Relaxed surfaces of LaBi3Se6 (P21/m)

Miller indices refer to the conventional cell with roughly a = 12.3 Å, b = 4.2 Å, c = 12.4 Å, beta = 108.6°. A slab's termination, or an adsorbate's site, needn't be the most stable one. Unless it was free, the lattice is the bulk crystal's, which may come from another functional.

A (10-1) slab (6 Bi, 2 La and 12 Se atoms), relaxed in r2SCAN+rVV10:
20
Lattice="4.1642 0 0 0 14.2389 0 0 0 26.5443" pbc="T T F"
Bi 1.041 8.957 8.037
Se 3.123 7.33 8.755
Se 1.041 2.793 9.743
Se 1.041 10.357 10.206
Bi 3.123 4.496 10.598
Se 3.123 13.834 11.486
Se 1.041 6.516 11.79
La 3.123 8.706 11.856
Bi 1.041 1.3 12.26
Se 3.123 3.564 13.142
Se 1.041 10.51 13.402
Bi 3.123 12.774 14.284
La 1.041 5.368 14.688
Se 3.123 7.558 14.754
Se 1.041 0.24 15.059
Bi 1.041 9.579 15.947
Se 3.123 3.718 16.339
Se 3.123 11.281 16.801
Se 1.041 6.745 17.79
Bi 3.123 5.118 18.508

A (10-1) slab with O added as an adsorbate (12 Bi, 4 La, 1 O and 24 Se atoms), relaxed in r2SCAN+rVV10 with the first 30 atoms held:
41
Lattice="8.3284 0 0 0 14.2389 0 0 0 26.5443" pbc="T T F"
Bi 1.041 8.957 6.787
Bi 5.205 8.957 6.787
Se 3.123 7.33 7.505
Se 7.287 7.33 7.505
Se 1.041 2.793 8.493
Se 5.205 2.793 8.493
Se 1.041 10.357 8.956
Se 5.205 10.357 8.956
Bi 3.123 4.496 9.348
Bi 7.287 4.496 9.348
Se 3.123 13.834 10.236
Se 7.287 13.834 10.236
Se 1.041 6.516 10.54
Se 5.205 6.516 10.54
La 3.123 8.706 10.606
La 7.287 8.706 10.606
Bi 1.041 1.3 11.01
Bi 5.205 1.3 11.01
Se 3.123 3.564 11.892
Se 7.287 3.564 11.892
Se 1.041 10.51 12.152
Se 5.205 10.51 12.152
Bi 3.123 12.774 13.034
Bi 7.287 12.774 13.034
La 1.041 5.368 13.438
La 5.205 5.368 13.438
Se 3.123 7.558 13.504
Se 7.287 7.558 13.504
Se 1.041 0.24 13.809
Se 5.205 0.24 13.809
Bi 1.061 9.641 14.707
Bi 5.203 9.568 14.692
Se 7.227 3.667 15.039
Se 3.03 3.792 15.14
Se 3.147 11.302 15.564
Se 7.278 11.291 15.554
Se 0.83 6.811 16.334
Se 5.227 6.697 16.544
Bi 7.291 5.104 17.199
Bi 3.492 4.843 17.447
O 1.899 6.207 17.679

A (10-1) slab with O added as an adsorbate (12 Bi, 4 La, 1 O and 24 Se atoms), relaxed in r2SCAN+rVV10 with the first 30 atoms held:
41
Lattice="8.3284 0 0 0 14.2389 0 0 0 26.5443" pbc="T T F"
Bi 1.041 8.957 6.787
Bi 5.205 8.957 6.787
Se 3.123 7.33 7.505
Se 7.287 7.33 7.505
Se 1.041 2.793 8.493
Se 5.205 2.793 8.493
Se 1.041 10.357 8.956
Se 5.205 10.357 8.956
Bi 3.123 4.496 9.348
Bi 7.287 4.496 9.348
Se 3.123 13.834 10.236
Se 7.287 13.834 10.236
Se 1.041 6.516 10.54
Se 5.205 6.516 10.54
La 3.123 8.706 10.606
La 7.287 8.706 10.606
Bi 1.041 1.3 11.01
Bi 5.205 1.3 11.01
Se 3.123 3.564 11.892
Se 7.287 3.564 11.892
Se 1.041 10.51 12.152
Se 5.205 10.51 12.152
Bi 3.123 12.774 13.034
Bi 7.287 12.774 13.034
La 1.041 5.368 13.438
La 5.205 5.368 13.438
Se 3.123 7.558 13.504
Se 7.287 7.558 13.504
Se 1.041 0.24 13.809
Se 5.205 0.24 13.809
Bi 1.049 9.584 14.699
Bi 5.212 9.572 14.69
O 1.683 3.707 14.833
Se 6.87 3.593 15.244
Se 3.378 3.544 15.29
Se 3.126 11.28 15.551
Se 7.289 11.279 15.551
Se 1.148 6.593 16.469
Se 5.287 6.846 16.671
Bi 7.287 5.076 17.291
Bi 3.265 5.212 17.428

A (10-1) slab with O added as an adsorbate (12 Bi, 4 La, 1 O and 24 Se atoms), relaxed in r2SCAN+rVV10 with the first 30 atoms held:
41
Lattice="8.3284 0 0 0 14.2389 0 0 0 26.5443" pbc="T T F"
Bi 1.041 8.957 6.787
Bi 5.205 8.957 6.787
Se 3.123 7.33 7.505
Se 7.287 7.33 7.505
Se 1.041 2.793 8.493
Se 5.205 2.793 8.493
Se 1.041 10.357 8.956
Se 5.205 10.357 8.956
Bi 3.123 4.496 9.348
Bi 7.287 4.496 9.348
Se 3.123 13.834 10.236
Se 7.287 13.834 10.236
Se 1.041 6.516 10.54
Se 5.205 6.516 10.54
La 3.123 8.706 10.606
La 7.287 8.706 10.606
Bi 1.041 1.3 11.01
Bi 5.205 1.3 11.01
Se 3.123 3.564 11.892
Se 7.287 3.564 11.892
Se 1.041 10.51 12.152
Se 5.205 10.51 12.152
Bi 3.123 12.774 13.034
Bi 7.287 12.774 13.034
La 1.041 5.368 13.438
La 5.205 5.368 13.438
Se 3.123 7.558 13.504
Se 7.287 7.558 13.504
Se 1.041 0.24 13.809
Se 5.205 0.24 13.809
Bi 5.202 9.622 14.709
Bi 1.041 9.584 14.773
Se 3.103 3.776 15.161
Se 7.313 3.789 15.178
Se 3.132 11.312 15.571
Se 7.275 11.312 15.569
Se 1.041 6.536 16.494
Se 5.194 6.809 16.523
O 1.07 8.182 16.891
Bi 3.322 5.07 17.394
Bi 7.077 5.089 17.406

A (10-1) slab with O added as an adsorbate (12 Bi, 4 La, 1 O and 24 Se atoms), relaxed in r2SCAN+rVV10 with the first 30 atoms held:
41
Lattice="8.3284 0 0 0 14.2389 0 0 0 26.5443" pbc="T T F"
Bi 1.041 8.957 6.787
Bi 5.205 8.957 6.787
Se 3.123 7.33 7.505
Se 7.287 7.33 7.505
Se 1.041 2.793 8.493
Se 5.205 2.793 8.493
Se 1.041 10.357 8.956
Se 5.205 10.357 8.956
Bi 3.123 4.496 9.348
Bi 7.287 4.496 9.348
Se 3.123 13.834 10.236
Se 7.287 13.834 10.236
Se 1.041 6.516 10.54
Se 5.205 6.516 10.54
La 3.123 8.706 10.606
La 7.287 8.706 10.606
Bi 1.041 1.3 11.01
Bi 5.205 1.3 11.01
Se 3.123 3.564 11.892
Se 7.287 3.564 11.892
Se 1.041 10.51 12.152
Se 5.205 10.51 12.152
Bi 3.123 12.774 13.034
Bi 7.287 12.774 13.034
La 1.041 5.368 13.438
La 5.205 5.368 13.438
Se 3.123 7.558 13.504
Se 7.287 7.558 13.504
Se 1.041 0.24 13.809
Se 5.205 0.24 13.809
Bi 1.13 9.461 14.707
Bi 5.145 9.651 14.723
Se 3.123 3.709 15.078
Se 7.288 3.712 15.085
Se 3.114 11.281 15.552
Se 6.781 11.713 15.707
O 8.192 10.669 15.987
Se 5.199 6.735 16.531
Se 1.047 6.732 16.575
Bi 3.132 5.094 17.259
Bi 7.277 5.107 17.257

A (10-1) slab with O added as an adsorbate (12 Bi, 4 La, 1 O and 24 Se atoms), relaxed in r2SCAN+rVV10 with the first 30 atoms held:
41
Lattice="8.3284 0 0 0 14.2389 0 0 0 26.5443" pbc="T T F"
Bi 1.041 8.957 6.787
Bi 5.205 8.957 6.787
Se 3.123 7.33 7.505
Se 7.287 7.33 7.505
Se 1.041 2.793 8.493
Se 5.205 2.793 8.493
Se 1.041 10.357 8.956
Se 5.205 10.357 8.956
Bi 3.123 4.496 9.348
Bi 7.287 4.496 9.348
Se 3.123 13.834 10.236
Se 7.287 13.834 10.236
Se 1.041 6.516 10.54
Se 5.205 6.516 10.54
La 3.123 8.706 10.606
La 7.287 8.706 10.606
Bi 1.041 1.3 11.01
Bi 5.205 1.3 11.01
Se 3.123 3.564 11.892
Se 7.287 3.564 11.892
Se 1.041 10.51 12.152
Se 5.205 10.51 12.152
Bi 3.123 12.774 13.034
Bi 7.287 12.774 13.034
La 1.041 5.368 13.438
La 5.205 5.368 13.438
Se 3.123 7.558 13.504
Se 7.287 7.558 13.504
Se 1.041 0.24 13.809
Se 5.205 0.24 13.809
Bi 1.044 9.836 14.844
Bi 5.208 9.844 14.847
O 3.124 8.612 14.947
Se 7.284 3.717 15.072
Se 3.121 3.772 15.133
Se 3.123 11.593 15.645
Se 7.293 11.614 15.652
Se 1.021 6.829 16.445
Se 5.22 6.831 16.444
Bi 7.284 5.193 17.193
Bi 3.122 5.261 17.248

A (10-1) slab with S added as an adsorbate (12 Bi, 4 La, 1 S and 24 Se atoms), relaxed in r2SCAN+rVV10 with the first 30 atoms held:
41
Lattice="8.3284 0 0 0 14.2389 0 0 0 26.5443" pbc="T T F"
Bi 1.041 8.957 6.787
Bi 5.205 8.957 6.787
Se 3.123 7.33 7.505
Se 7.287 7.33 7.505
Se 1.041 2.793 8.493
Se 5.205 2.793 8.493
Se 1.041 10.357 8.956
Se 5.205 10.357 8.956
Bi 3.123 4.496 9.348
Bi 7.287 4.496 9.348
Se 3.123 13.834 10.236
Se 7.287 13.834 10.236
Se 1.041 6.516 10.54
Se 5.205 6.516 10.54
La 3.123 8.706 10.606
La 7.287 8.706 10.606
Bi 1.041 1.3 11.01
Bi 5.205 1.3 11.01
Se 3.123 3.564 11.892
Se 7.287 3.564 11.892
Se 1.041 10.51 12.152
Se 5.205 10.51 12.152
Bi 3.123 12.774 13.034
Bi 7.287 12.774 13.034
La 1.041 5.368 13.438
La 5.205 5.368 13.438
Se 3.123 7.558 13.504
Se 7.287 7.558 13.504
Se 1.041 0.24 13.809
Se 5.205 0.24 13.809
Bi 1.036 9.563 14.693
Bi 5.22 9.638 14.705
Se 3.112 3.687 15.051
Se 7.197 3.735 15.071
Se 3.113 11.291 15.552
Se 7.308 11.301 15.56
Se 1.019 6.635 16.509
Se 5.051 6.873 16.484
Bi 3.148 5.135 17.212
Bi 7.937 4.52 17.413
S 6.073 6.039 18.293

A (10-1) slab with S added as an adsorbate (12 Bi, 4 La, 1 S and 24 Se atoms), relaxed in r2SCAN+rVV10 with the first 30 atoms held:
41
Lattice="8.3284 0 0 0 14.2389 0 0 0 26.5443" pbc="T T F"
Bi 1.041 8.957 6.787
Bi 5.205 8.957 6.787
Se 3.123 7.33 7.505
Se 7.287 7.33 7.505
Se 1.041 2.793 8.493
Se 5.205 2.793 8.493
Se 1.041 10.357 8.956
Se 5.205 10.357 8.956
Bi 3.123 4.496 9.348
Bi 7.287 4.496 9.348
Se 3.123 13.834 10.236
Se 7.287 13.834 10.236
Se 1.041 6.516 10.54
Se 5.205 6.516 10.54
La 3.123 8.706 10.606
La 7.287 8.706 10.606
Bi 1.041 1.3 11.01
Bi 5.205 1.3 11.01
Se 3.123 3.564 11.892
Se 7.287 3.564 11.892
Se 1.041 10.51 12.152
Se 5.205 10.51 12.152
Bi 3.123 12.774 13.034
Bi 7.287 12.774 13.034
La 1.041 5.368 13.438
La 5.205 5.368 13.438
Se 3.123 7.558 13.504
Se 7.287 7.558 13.504
Se 1.041 0.24 13.809
Se 5.205 0.24 13.809
Bi 1.042 9.598 14.707
Bi 5.213 9.56 14.698
Se 7.09 3.793 15.082
S 1.586 3.282 15.434
Se 3.801 3.483 15.556
Se 3.132 11.281 15.553
Se 7.28 11.283 15.554
Se 1.317 6.728 16.43
Se 5.53 6.899 16.934
Bi 7.605 5.093 17.264
Bi 3.423 5.297 17.473

A (10-1) slab with S added as an adsorbate (12 Bi, 4 La, 1 S and 24 Se atoms), relaxed in r2SCAN+rVV10 with the first 30 atoms held:
41
Lattice="8.3284 0 0 0 14.2389 0 0 0 26.5443" pbc="T T F"
Bi 1.041 8.957 6.787
Bi 5.205 8.957 6.787
Se 3.123 7.33 7.505
Se 7.287 7.33 7.505
Se 1.041 2.793 8.493
Se 5.205 2.793 8.493
Se 1.041 10.357 8.956
Se 5.205 10.357 8.956
Bi 3.123 4.496 9.348
Bi 7.287 4.496 9.348
Se 3.123 13.834 10.236
Se 7.287 13.834 10.236
Se 1.041 6.516 10.54
Se 5.205 6.516 10.54
La 3.123 8.706 10.606
La 7.287 8.706 10.606
Bi 1.041 1.3 11.01
Bi 5.205 1.3 11.01
Se 3.123 3.564 11.892
Se 7.287 3.564 11.892
Se 1.041 10.51 12.152
Se 5.205 10.51 12.152
Bi 3.123 12.774 13.034
Bi 7.287 12.774 13.034
La 1.041 5.368 13.438
La 5.205 5.368 13.438
Se 3.123 7.558 13.504
Se 7.287 7.558 13.504
Se 1.041 0.24 13.809
Se 5.205 0.24 13.809
Bi 5.205 9.611 14.708
Bi 1.043 9.585 14.778
Se 3.11 3.729 15.111
Se 7.306 3.741 15.126
Se 3.132 11.311 15.563
Se 7.278 11.309 15.563
Se 5.195 6.742 16.537
Se 1.042 6.446 16.671
Bi 3.367 4.944 17.378
Bi 7.034 4.961 17.389
S 1.087 8.412 17.495

A (10-1) slab (12 Bi, 4 La and 24 Se atoms), relaxed in r2SCAN+rVV10 with the first 30 atoms held:
40
Lattice="8.3284 0 0 0 14.2389 0 0 0 26.5443" pbc="T T F"
Bi 1.041 8.957 6.787
Bi 5.205 8.957 6.787
Se 3.123 7.33 7.505
Se 7.287 7.33 7.505
Se 1.041 2.793 8.493
Se 5.205 2.793 8.493
Se 1.041 10.357 8.956
Se 5.205 10.357 8.956
Bi 3.123 4.496 9.348
Bi 7.287 4.496 9.348
Se 3.123 13.834 10.236
Se 7.287 13.834 10.236
Se 1.041 6.516 10.54
Se 5.205 6.516 10.54
La 3.123 8.706 10.606
La 7.287 8.706 10.606
Bi 1.041 1.3 11.01
Bi 5.205 1.3 11.01
Se 3.123 3.564 11.892
Se 7.287 3.564 11.892
Se 1.041 10.51 12.152
Se 5.205 10.51 12.152
Bi 3.123 12.774 13.034
Bi 7.287 12.774 13.034
La 1.041 5.368 13.438
La 5.205 5.368 13.438
Se 3.123 7.558 13.504
Se 7.287 7.558 13.504
Se 1.041 0.24 13.809
Se 5.205 0.24 13.809
Bi 1.042 9.579 14.695
Bi 5.205 9.579 14.695
Se 3.123 3.719 15.088
Se 7.289 3.719 15.087
Se 3.123 11.281 15.551
Se 7.287 11.281 15.55
Se 1.04 6.744 16.544
Se 5.204 6.745 16.552
Bi 3.121 5.115 17.26
Bi 7.287 5.114 17.26

A (10-1) slab (12 Bi, 4 La and 24 Se atoms), relaxed in HSE06+D4 with the first 30 atoms held:
40
Lattice="8.3284 0 0 0 14.2389 0 0 0 26.5443" pbc="T T F"
Bi 1.041 8.957 6.787
Bi 5.205 8.957 6.787
Se 3.123 7.33 7.505
Se 7.287 7.33 7.505
Se 1.041 2.793 8.493
Se 5.205 2.793 8.493
Se 1.041 10.357 8.956
Se 5.205 10.357 8.956
Bi 3.123 4.496 9.348
Bi 7.287 4.496 9.348
Se 3.123 13.834 10.236
Se 7.287 13.834 10.236
Se 1.041 6.516 10.54
Se 5.205 6.516 10.54
La 3.123 8.706 10.606
La 7.287 8.706 10.606
Bi 1.041 1.3 11.01
Bi 5.205 1.3 11.01
Se 3.123 3.564 11.892
Se 7.287 3.564 11.892
Se 1.041 10.51 12.152
Se 5.205 10.51 12.152
Bi 3.123 12.774 13.034
Bi 7.287 12.774 13.034
La 1.041 5.368 13.438
La 5.205 5.368 13.438
Se 3.123 7.558 13.504
Se 7.287 7.558 13.504
Se 1.041 0.24 13.809
Se 5.205 0.24 13.809
Bi 1.041 9.565 14.664
Bi 5.205 9.565 14.664
Se 3.123 3.725 15.046
Se 7.287 3.725 15.046
Se 3.123 11.265 15.501
Se 7.287 11.265 15.501
Se 1.041 6.745 16.465
Se 5.205 6.745 16.465
Bi 3.123 5.138 17.199
Bi 7.287 5.138 17.199

A (10-1) slab with O added as an adsorbate (12 Bi, 4 La, 1 O and 24 Se atoms), relaxed in HSE06+D4 with the first 30 atoms held:
41
Lattice="8.3284 0 0 0 14.2389 0 0 0 26.5443" pbc="T T F"
Bi 1.041 8.957 6.787
Bi 5.205 8.957 6.787
Se 3.123 7.33 7.505
Se 7.287 7.33 7.505
Se 1.041 2.793 8.493
Se 5.205 2.793 8.493
Se 1.041 10.357 8.956
Se 5.205 10.357 8.956
Bi 3.123 4.496 9.348
Bi 7.287 4.496 9.348
Se 3.123 13.834 10.236
Se 7.287 13.834 10.236
Se 1.041 6.516 10.54
Se 5.205 6.516 10.54
La 3.123 8.706 10.606
La 7.287 8.706 10.606
Bi 1.041 1.3 11.01
Bi 5.205 1.3 11.01
Se 3.123 3.564 11.892
Se 7.287 3.564 11.892
Se 1.041 10.51 12.152
Se 5.205 10.51 12.152
Bi 3.123 12.774 13.034
Bi 7.287 12.774 13.034
La 1.041 5.368 13.438
La 5.205 5.368 13.438
Se 3.123 7.558 13.504
Se 7.287 7.558 13.504
Se 1.041 0.24 13.809
Se 5.205 0.24 13.809
Bi 1.069 9.638 14.676
Bi 5.205 9.564 14.661
Se 7.235 3.67 15.005
Se 3.04 3.8 15.103
Se 3.142 11.288 15.522
Se 7.273 11.274 15.509
Se 0.795 6.814 16.259
Se 5.231 6.695 16.455
Bi 7.279 5.115 17.15
Bi 3.473 4.894 17.389
O 1.897 6.256 17.575

A (10-1) slab (12 Bi, 4 La and 24 Se atoms), relaxed in r2SCAN+rVV10:
40
Lattice="4.1642 0 0 0 14.2389 0 0 0 36.4085" pbc="T T F"
Bi 1.041 9.024 8.082
Se 3.123 7.381 8.769
Se 1.041 2.808 9.751
Se 1.041 10.395 10.27
Bi 3.123 4.53 10.632
Se 3.123 13.835 11.449
Se 1.041 6.518 11.815
La 3.123 8.71 11.873
Bi 1.041 1.311 12.195
Se 3.123 3.572 13.158
Se 1.041 10.437 13.51
Bi 3.123 12.617 14.243
La 1.041 5.368 14.742
Se 3.123 7.574 14.739
Se 1.041 0.129 14.992
Bi 1.041 9.458 16.117
Se 3.123 3.676 16.402
Se 3.123 11.273 16.794
Se 1.041 6.672 17.645
Bi 1.041 1.673 17.676
Bi 3.123 5.2 18.732
Se 3.123 0.201 18.764
Se 1.041 9.839 19.614
Se 1.041 3.197 20.006
Bi 3.123 11.655 20.291
Se 3.123 6.745 21.416
La 3.123 1.505 21.666
Se 1.041 13.538 21.67
Bi 1.041 8.495 22.165
Se 3.123 10.675 22.899
Se 1.041 3.301 23.251
Bi 3.123 5.562 24.213
La 1.041 12.402 24.535
Se 3.123 0.355 24.594
Se 1.041 7.277 24.959
Bi 1.041 2.343 25.776
Se 3.123 10.717 26.138
Se 3.123 4.065 26.657
Se 1.041 13.731 27.64
Bi 3.123 12.088 28.327

A (001) slab (6 Bi, 2 La and 12 Se atoms), relaxed in r2SCAN+rVV10:
20
Lattice="4.1642 0 0 0 12.2132 0 0 0 29.5368" pbc="T T F"
Se 1.041 9.28 7.682
Se 3.123 0.116 9.335
Bi 3.123 9.585 9.387
Bi 1.041 0.505 11.261
Se 1.041 10.137 12.044
Se 1.041 3.722 12.288
Bi 3.123 5.44 12.913
Se 3.123 0.818 13.486
Se 1.041 7.647 14.105
La 3.123 10.048 14.338
La 1.041 2.165 15.199
Se 3.123 4.566 15.432
Se 1.041 11.395 16.051
Bi 1.041 6.773 16.624
Se 3.123 8.491 17.249
Se 3.123 2.077 17.493
Bi 3.123 11.708 18.276
Bi 1.041 2.629 20.15
Se 1.041 12.097 20.202
Se 3.123 2.933 21.855

A (100) slab (6 Bi, 2 La and 12 Se atoms), relaxed in r2SCAN+rVV10:
20
Lattice="4.1642 0 0 0 12.1171 0 0 0 25.5553" pbc="T T F"
Se 1.041 5.835 7.899
Bi 1.041 9.098 8.02
Se 1.041 11.745 8.264
Bi 3.123 4.326 8.862
Se 3.123 8.815 9.759
Se 1.041 2.193 10.166
La 3.123 11.996 10.496
Se 3.123 5.311 11.398
Se 1.041 10.612 12.316
Bi 1.041 3.583 12.466
Bi 3.123 8.534 13.089
Se 3.123 1.505 13.239
Se 1.041 6.806 14.157
La 1.041 0.121 15.059
Se 3.123 9.924 15.389
Se 1.041 3.302 15.797
Bi 1.041 7.791 16.694
Se 3.123 0.372 17.292
Bi 3.123 3.019 17.535
Se 3.123 6.282 17.656

A (11-3) slab (24 Bi, 8 La and 48 Se atoms), relaxed in r2SCAN+rVV10 with the first 30 atoms held:
80
Lattice="12.9036 0 0 5.259 15.6349 0 0 0 28.1036" pbc="T T F"
Se 10.966 9.857 11.827
Bi 10.848 12.963 11.902
La 11.946 6.84 12.069
Se 5.366 0.127 12.211
Bi 3.343 8.752 12.302
Bi 2.842 4.6 12.903
Se 13.722 13.224 12.993
La 7.142 6.511 13.135
Bi 8.24 0.388 13.303
Se 8.122 3.494 13.378
Bi 7.08 12.45 13.618
Se 7.752 9.437 13.715
Se 13.479 8.982 13.797
Se 4.327 10.875 13.793
Se 6.852 15.295 13.883
Se 10.892 0.727 14.22
Se 13.417 5.146 14.311
Se 4.265 7.039 14.306
Se 9.992 6.585 14.389
Bi 10.664 3.571 14.485
Se 9.622 12.527 14.726
Bi 9.504 15.633 14.801
La 10.602 9.51 14.968
Se 4.022 2.797 15.11
Bi 14.902 11.422 15.201
Bi 14.402 7.27 15.802
Se 7.119 0.259 15.892
La 5.798 9.182 16.034
Bi 6.896 3.059 16.202
Se 6.778 6.164 16.277
Se 3.12 3.784 7.904
Se 10.681 4.051 7.931
Se 7.19 5.079 7.971
Bi 9.777 6.72 8.165
Se 9.459 9.837 8.156
Se 12.369 7.19 9.036
Bi 4.976 5.929 9.175
La 13.355 4.352 9.26
Bi 12.11 10.278 9.289
Se 11.844 13.035 9.352
Bi 4.037 2.206 9.838
La 8.822 3.697 10.211
Se 14.908 10.429 10.151
Se 9.32 0.727 10.469
Bi 14.814 13.116 10.469
Bi 8.401 9.874 10.639
Se 9.129 6.684 10.839
Se 5.73 8.091 10.885
Se 14.891 6.33 10.962
Se 8.168 12.658 10.976
Se 5.555 4.165 11.201
Se 1.837 2.422 11.315
Se 17.404 13.605 11.322
Bi 11.806 0.602 11.612
Se 11.487 3.912 11.56
Se 6.257 12.109 16.543
Bi 5.939 15.42 16.492
Se 13.243 2.416 16.781
Se 15.907 13.6 16.789
Se 12.189 11.856 16.903
Se 9.577 3.363 17.128
Se 15.757 9.691 17.142
Se 12.014 7.93 17.218
Se 8.615 9.337 17.265
Bi 9.343 6.147 17.465
Bi 2.93 2.906 17.634
Se 8.424 15.295 17.634
La 8.922 12.325 17.892
Se 2.836 5.592 17.952
Bi 13.707 13.816 18.266
Se 5.9 2.987 18.751
Bi 5.634 5.743 18.815
La 4.389 11.67 18.844
Bi 12.768 10.093 18.929
Se 5.375 8.831 19.068
Se 8.285 6.184 19.947
Bi 7.967 9.301 19.938
Se 10.554 10.943 20.133
Se 7.063 11.971 20.173
Se 14.624 12.237 20.199

A (11-3) slab (36 Bi, 12 La and 72 Se atoms), relaxed in r2SCAN+rVV10 with the first 30 atoms held:
120
Lattice="12.9036 0 0 5.259 15.6349 0 0 0 33.9017" pbc="T T F"
Se 9.622 12.527 14.726
Bi 9.504 15.633 14.801
La 10.602 9.51 14.968
Se 4.022 2.797 15.11
Bi 14.902 11.422 15.201
Bi 14.402 7.27 15.802
Se 7.119 0.259 15.892
La 5.798 9.182 16.034
Bi 6.896 3.059 16.202
Se 6.778 6.164 16.277
Bi 5.737 15.121 16.517
Se 6.408 12.107 16.614
Se 12.135 11.652 16.696
Se 15.887 13.546 16.692
Se 13.153 2.33 16.782
Se 9.548 3.397 17.119
Se 12.073 7.816 17.21
Se 15.825 9.71 17.205
Se 8.648 9.255 17.288
Bi 9.32 6.241 17.385
Se 8.278 15.197 17.625
Bi 2.901 2.668 17.7
La 9.258 12.18 17.867
Se 2.679 5.467 18.009
Bi 13.558 14.092 18.1
Bi 13.058 9.94 18.701
Se 5.775 2.93 18.791
La 4.454 11.852 18.933
Bi 5.553 5.729 19.101
Se 5.434 8.835 19.176
Se 3.092 3.875 7.826
Se 10.68 4.079 7.916
Se 7.214 5.127 7.943
Bi 9.801 6.758 8.167
Se 9.419 9.875 8.151
Se 12.399 7.24 9.019
Bi 4.99 5.978 9.12
La 13.351 4.373 9.229
Bi 12.01 10.331 9.22
Se 11.79 13.107 9.288
Bi 3.993 2.275 9.747
Se 14.906 10.458 10.128
La 8.823 3.747 10.193
Se 9.319 0.758 10.489
Bi 14.772 13.132 10.532
Bi 8.378 9.868 10.681
Se 9.19 6.724 10.845
Se 5.745 8.134 10.827
Se 14.921 6.335 10.929
Se 8.052 12.658 10.942
Se 5.531 4.204 11.141
Se 1.816 2.445 11.236
Se 17.325 13.601 11.425
Se 11.491 3.945 11.565
Bi 11.796 0.612 11.717
Se 10.979 9.941 11.769
Bi 10.735 13.104 11.795
La 12.063 6.881 12.062
Se 5.258 0.258 12.161
Bi 3.316 8.812 12.153
Bi 2.855 4.658 12.923
Se 13.566 13.219 13.012
La 7.126 6.534 13.13
Bi 8.106 0.407 13.186
Se 8.077 3.535 13.31
Bi 7.053 12.473 13.607
Se 7.772 9.418 13.733
Se 13.51 9.001 13.802
Se 4.336 10.811 13.815
Se 6.821 15.309 13.883
Se 4.256 6.951 14.221
Se 10.768 0.728 14.262
Se 13.438 5.139 14.33
Se 9.992 6.603 14.336
Bi 10.617 3.604 14.446
Bi 12.084 2.122 19.456
Se 9.263 0.588 19.572
Se 11.933 4.998 19.64
Se 5.064 14.759 19.566
Se 10.8 14.411 19.681
Se 8.236 6.053 20.018
Se 10.72 10.551 20.087
Se 14.45 12.361 20.1
Se 7.284 11.944 20.169
Bi 8.003 8.889 20.295
Se 1.721 2.192 20.591
Bi 14.595 5.32 20.716
La 7.93 14.827 20.771
Se 14.394 8.143 20.89
Bi 6.942 1.069 20.979
Se 4.539 5.469 21.74
Bi 11.74 12.55 21.749
La 15.897 14.481 21.84
Bi 4.321 8.257 22.107
Se 4.077 11.421 22.132
Bi 10.905 5.115 22.185
Se 11.21 1.782 22.337
Se 10.635 7.76 22.477
Se 7.981 3.282 22.666
Se 4.266 1.523 22.761
Se 7.005 8.704 22.96
Se 13.039 15.027 22.973
Se 9.311 13.228 23.075
Se 5.866 14.638 23.056
Bi 6.678 11.494 23.22
Se 13.382 4.969 23.413
Bi 13.188 8.23 23.37
La 0.975 1.98 23.709
Se 13.054 10.904 23.774
Bi 5.805 3.452 24.155
Se 3.266 8.254 24.614
La 9.35 1.354 24.673
Bi 15.95 11.031 24.682
Bi 10.067 15.384 24.782
Se 15.561 14.122 24.883
Bi 5.255 14.603 25.735
Se 5.638 11.487 25.751
Se 2.584 0.6 25.959
Se 12.021 1.648 25.986
Se 6.705 1.851 26.075

A (21-1) slab (24 Bi, 8 La and 48 Se atoms), relaxed in r2SCAN+rVV10:
80
Lattice="12.8127 0 0 6.3454 13.3514 0 0 0 29.3077" pbc="T T F"
Se 10.118 1.489 7.848
Se 2.813 1.158 7.864
Se 10.61 9.727 7.89
Se 10.673 5.597 8.046
Se 6.661 11.616 8.075
Bi 3.484 3.52 8.811
La 12.877 1.099 9.119
Bi 9.611 7.728 9.331
Bi 9.249 11.667 9.296
Bi 9.288 3.737 9.432
Se 4.384 6.98 9.365
Bi 15.206 13.099 9.538
Se 13.82 4.125 9.586
La 5.291 9.835 9.994
Bi 14.618 7.275 10.262
Se 15.125 9.927 10.847
Se 17.48 12.715 11.003
Se 7.622 1.494 11.085
Se 7.854 5.682 11.203
Se 8.039 10.05 11.211
Se 11.702 11.756 11.245
Se 11.524 7.603 11.349
Se 11.149 3.1 11.409
Se 4.307 3.257 11.43
Se 1.726 0.488 11.522
Bi 5.102 5.881 12.056
La 14.097 3.27 12.572
Se 15.094 6.339 12.791
Bi 10.603 9.793 12.839
Bi 4.392 0.422 12.858
Se 5.491 8.939 12.927
Bi 9.905 5.606 13.024
Bi 9.644 1.419 13.112
La 6.567 11.906 13.323
Bi 15.644 9.442 13.606
Se 12.432 1.344 14.385
Se 16.464 11.923 14.452
Se 6.739 0.367 14.629
Se 9.338 12.114 14.609
Se 8.781 3.542 14.679
Se 12.527 5.146 14.698
Se 9.08 7.686 14.654
Se 12.785 9.574 14.654
Se 3.087 2.564 14.923
Se 5.401 5.337 14.855
Bi 6.221 7.818 15.702
La 15.298 5.354 15.984
Bi 5.876 2.49 16.196
Bi 11.96 11.654 16.284
Se 16.374 8.321 16.38
Bi 11.128 3.487 16.45
Bi 11.262 7.467 16.468
Se 6.771 10.921 16.517
La 1.423 0.638 16.735
Bi 16.763 11.379 17.251
Se 13.794 3.421 17.786
Se 11.213 0.652 17.877
Se 4.371 0.809 17.899
Se 10.341 9.657 17.959
Se 10.163 5.504 18.062
Se 13.826 7.21 18.097
Se 14.011 11.578 18.105
Se 7.898 2.415 18.223
Se 4.385 4.545 18.305
Se 6.74 7.333 18.46
Bi 7.247 9.985 19.046
La 3.761 7.425 19.314
Se 8.045 13.135 19.722
Bi 6.659 4.161 19.77
Bi 6.232 0.171 19.876
Se 17.481 10.281 19.943
Bi 12.616 5.593 20.012
Bi 12.254 9.532 19.977
La 2.642 2.81 20.189
Bi 12.035 0.389 20.497
Se 15.204 5.644 21.233
Se 11.192 11.663 21.261
Se 12.706 2.751 21.444
Se 11.255 7.533 21.418
Se 5.402 2.42 21.46
